Computed properties of Mg2Sc2S2Se3 (P-3m1)

This crystal was built from Mg2Ga2S2Se3 (P-3m1; itself a constructed crystal) by replacing Ga by Sc.

Structure relaxed by HSE06+D3 in the program VASP. Relaxed separately: r2SCAN+D3(BJ) (our DFT code) and the machine-learned potential PET-OMat-S+D3(BJ).

Computing times, on virtual CPUs of a shared AMD EPYC server
Method | k-points | One run
HSE06+D3 (VASP) | 4×4×1 | not given
r2SCAN+D3(BJ) (our DFT code) | 8×8×2 | 39 s on 1 CPU
r2SCAN+D3(BJ)-ATM (our DFT code) | 8×8×2 | 52 s on 2 CPUs
MGGAC (VASP) | 8×8×2 | not given
DD-RSH-CAM (our DFT code) | 5×5×1 | 78 s on 1 CPU
PET-OMat-S+D3(BJ) | n/a | under 1 s on 1 CPU
One run is the wall time to compute the 9-atom cell from scratch, at fixed geometry with those k-points, plus any analysis of its bands, orbitals and charges, which differs between methods. One run of DD-RSH-CAM (our DFT code) leaves out the run for its permittivity. Semilocal runs correct the energies, forces and stresses of HSE06+D3 (VASP) for a coarse k-mesh, and a single run's time leaves them out.

A machine-learned potential finds that this structure, once disturbed, distorts and gains at least 181 meV per atom. The formation energy's elemental references include the S8 molecule. HSE06+D3 (VASP): In tests on layered crystals, this functional mostly had a layer's own lattice within 1%, but put the layers 2 to 3% too far apart. The HSE06+D3 k-mesh is coarse, which can put its gap about 0.05 eV off.

{"space_group": "P-3m1 (No. 164)", "abc_angstrom": [3.983, 3.983, 16.136], "angles": [90, 90, 120], "sites": [["Mg", "2d", 0.3333, 0.6667, 0.0963], ["S", "2d", 0.6667, 0.3333, 0.1749], ["Sc", "2d", 0.6667, 0.3333, 0.32], ["Se", "1a", 0, 0, 0], ["Se", "2d", 0.3333, 0.6667, 0.3922]]}

Property | Method and value
Band gap (eV) | HSE06+D3 gives 2.19, r2SCAN+D3(BJ) gives 1.58
Formation energy (eV/atom) | r2SCAN+D3(BJ) gives −1.665, PET-OMat-S+D3(BJ) gives −1.433
Volume per atom (Å³) | HSE06+D3 gives 24.64, r2SCAN+D3(BJ) gives 24.28, PET-OMat-S+D3(BJ) gives 23.77
Harmonic-mean electron mass (m_e) | r2SCAN+D3(BJ) gives 3.998

In HSE06+D3 the gap is indirect; the valence edge is mainly Se p.

At 0 K, HSE06+D3 finds no imaginary vibration at the zone centre, though r2SCAN+D3(BJ) finds a vibration that is very soft or unstable.